Relaxed crystal structures

TcCoAl (I4mm), relaxed in r2SCAN:
{"group": "I4mm", "cell": {"a": 2.802, "c": 9.669}, "sites": [["Tc", "2a", 0, 0, 0], ["Co", "2a", 0, 0, 0.3385], ["Al", "2a", 0, 0, 0.6853]]}

TcCoGa (I4mm), relaxed in r2SCAN:
{"group": "I4mm", "cell": {"a": 2.786, "c": 9.82}, "sites": [["Tc", "2a", 0, 0, 0], ["Co", "2a", 0, 0, 0.3401], ["Ga", "2a", 0, 0, 0.6858]]}

TcCoIn (I4mm), relaxed in r2SCAN:
{"group": "I4mm", "cell": {"a": 2.864, "c": 10.83}, "sites": [["Tc", "2a", 0, 0, 0], ["Co", "2a", 0, 0, 0.3667], ["In", "2a", 0, 0, 0.6939]]}

TcFeAl (I4mm), relaxed in r2SCAN:
{"group": "I4mm", "cell": {"a": 2.91, "c": 9.281}, "sites": [["Tc", "2a", 0, 0, 0], ["Fe", "2a", 0, 0, 0.3458], ["Al", "2a", 0, 0, 0.6797]]}
